Relaxed crystal structures

Pd3Pb2S2 (Pmmn), relaxed in r2SCAN:
{"group": "Pmmn", "origin": 2, "cell": {"a": 5.834, "b": 8.305, "c": 6.048}, "sites": [["Pd", "2a", 0.25, 0.25, 0.3072], ["Pd", "4c", 0, 0, 0], ["Pb", "2a", 0.25, 0.25, 0.7619], ["Pb", "2b", 0.25, 0.75, 0.7159], ["S", "4e", 0.25, 0.5315, 0.2978]]}

Ba3Pd2S (Cmmm), relaxed in r2SCAN:
{"group": "Cmmm", "cell": {"a": 4.577, "b": 19.113, "c": 4.426}, "sites": [["S", "2a", 0, 0, 0], ["Ba", "2c", 0.5, 0, 0.5], ["Ba", "4i", 0, 0.1647, 0], ["Pd", "4j", 0, 0.2969, 0.5]]}

Ba3Pd2S (Cmmm), relaxed in PBEsol:
{"group": "Cmmm", "cell": {"a": 4.486, "b": 18.813, "c": 4.361}, "sites": [["S", "2a", 0, 0, 0], ["Ba", "2c", 0.5, 0, 0.5], ["Ba", "4i", 0, 0.1646, 0], ["Pd", "4j", 0, 0.2966, 0.5]]}

Ba5Pd4S (Immm), relaxed in r2SCAN:
{"group": "Immm", "cell": {"a": 4.595, "b": 31.111, "c": 4.429}, "sites": [["S", "2a", 0, 0, 0], ["Ba", "2d", 0.5, 0, 0.5], ["Ba", "4g", 0, 0.1013, 0], ["Ba", "4h", 0, 0.2935, 0.5], ["Pd", "4h", 0, 0.1812, 0.5], ["Pd", "4g", 0, 0.374, 0]]}

Sr5Pd4S (Immm), relaxed in r2SCAN:
{"group": "Immm", "cell": {"a": 4.416, "b": 29.644, "c": 4.219}, "sites": [["S", "2a", 0, 0, 0], ["Sr", "2d", 0.5, 0, 0.5], ["Sr", "4g", 0, 0.0994, 0], ["Sr", "4h", 0, 0.2931, 0.5], ["Pd", "4h", 0, 0.1813, 0.5], ["Pd", "4g", 0, 0.3756, 0]]}

Ba5Pd4S (P-4m2), relaxed in r2SCAN:
{"group": "P-4m2", "cell": {"a": 4.5, "c": 15.63}, "sites": [["S", "1a", 0, 0, 0], ["Ba", "1b", 0.5, 0.5, 0], ["Ba", "2e", 0, 0, 0.2016], ["Ba", "2g", 0, 0.5, 0.5872], ["Pd", "2f", 0.5, 0.5, 0.2504], ["Pd", "2g", 0, 0.5, 0.3624]]}

Ra3Pd2S (Cmmm), relaxed in r2SCAN:
{"group": "Cmmm", "cell": {"a": 4.669, "b": 19.78, "c": 4.547}, "sites": [["S", "2a", 0, 0, 0], ["Ra", "2c", 0.5, 0, 0.5], ["Ra", "4i", 0, 0.1648, 0], ["Pd", "4j", 0, 0.2936, 0.5]]}

Ba3Pd2S (Pmmn), relaxed in r2SCAN:
{"group": "Pmmn", "origin": 2, "cell": {"a": 4.598, "b": 4.451, "c": 18.653}, "sites": [["S", "2a", 0.25, 0.25, 0.0823], ["Ba", "2a", 0.25, 0.25, 0.9119], ["Ba", "2a", 0.25, 0.25, 0.2525], ["Ba", "2b", 0.25, 0.75, 0.5721], ["Pd", "2a", 0.25, 0.25, 0.7058], ["Pd", "2b", 0.25, 0.75, 0.3855]]}

Ba3Pd2S (P63/mmc), relaxed in r2SCAN:
{"group": "P6_3/mmc", "cell": {"a": 4.568, "c": 22.365}, "sites": [["S", "2a", 0, 0, 0], ["Ba", "2b", 0, 0, 0.25], ["Ba", "4f", "1/3", "2/3", 0.0824], ["Pd", "4f", "1/3", "2/3", 0.6737]]}

Ba5Pd4S2 (Immm), relaxed in PBEsol:
{"group": "Immm", "cell": {"a": 4.473, "b": 32.378, "c": 4.431}, "sites": [["Ba", "2a", 0, 0, 0], ["Ba", "4h", 0, 0.3924, 0.5], ["Ba", "4h", 0, 0.1997, 0.5], ["Pd", "4g", 0, 0.4599, 0], ["Pd", "4h", 0, 0.0851, 0.5], ["S", "4h", 0, 0.296, 0.5]]}

Ba5Pd4S (P42/mmc), relaxed in PBEsol:
{"group": "P4_2/mmc", "cell": {"a": 4.424, "c": 30.642}, "sites": [["S", "2a", 0, 0, 0], ["Ba", "2b", 0.5, 0.5, 0], ["Ba", "4g", 0, 0, 0.1011], ["Ba", "4i", 0, 0.5, 0.2928], ["Pd", "4h", 0.5, 0.5, 0.1257], ["Pd", "4i", 0, 0.5, 0.1815]]}

Sr3Pd2S (Cmmm), relaxed in r2SCAN:
{"group": "Cmmm", "cell": {"a": 4.362, "b": 18.225, "c": 4.211}, "sites": [["S", "2a", 0, 0, 0], ["Sr", "2c", 0.5, 0, 0.5], ["Sr", "4i", 0, 0.1621, 0], ["Pd", "4j", 0, 0.298, 0.5]]}

La5Pd4S (Immm), relaxed in PBEsol:
{"group": "Immm", "cell": {"a": 4.324, "b": 29.172, "c": 3.93}, "sites": [["S", "2a", 0, 0, 0], ["La", "2d", 0.5, 0, 0.5], ["La", "4g", 0, 0.0981, 0], ["La", "4h", 0, 0.2951, 0.5], ["Pd", "4h", 0, 0.187, 0.5], ["Pd", "4g", 0, 0.3804, 0]]}

Sr5Pd4S (P-4m2), relaxed in r2SCAN:
{"group": "P-4m2", "cell": {"a": 4.307, "c": 14.9}, "sites": [["S", "1a", 0, 0, 0], ["Sr", "1b", 0.5, 0.5, 0], ["Sr", "2e", 0, 0, 0.198], ["Sr", "2g", 0, 0.5, 0.5862], ["Pd", "2f", 0.5, 0.5, 0.2474], ["Pd", "2g", 0, 0.5, 0.3628]]}
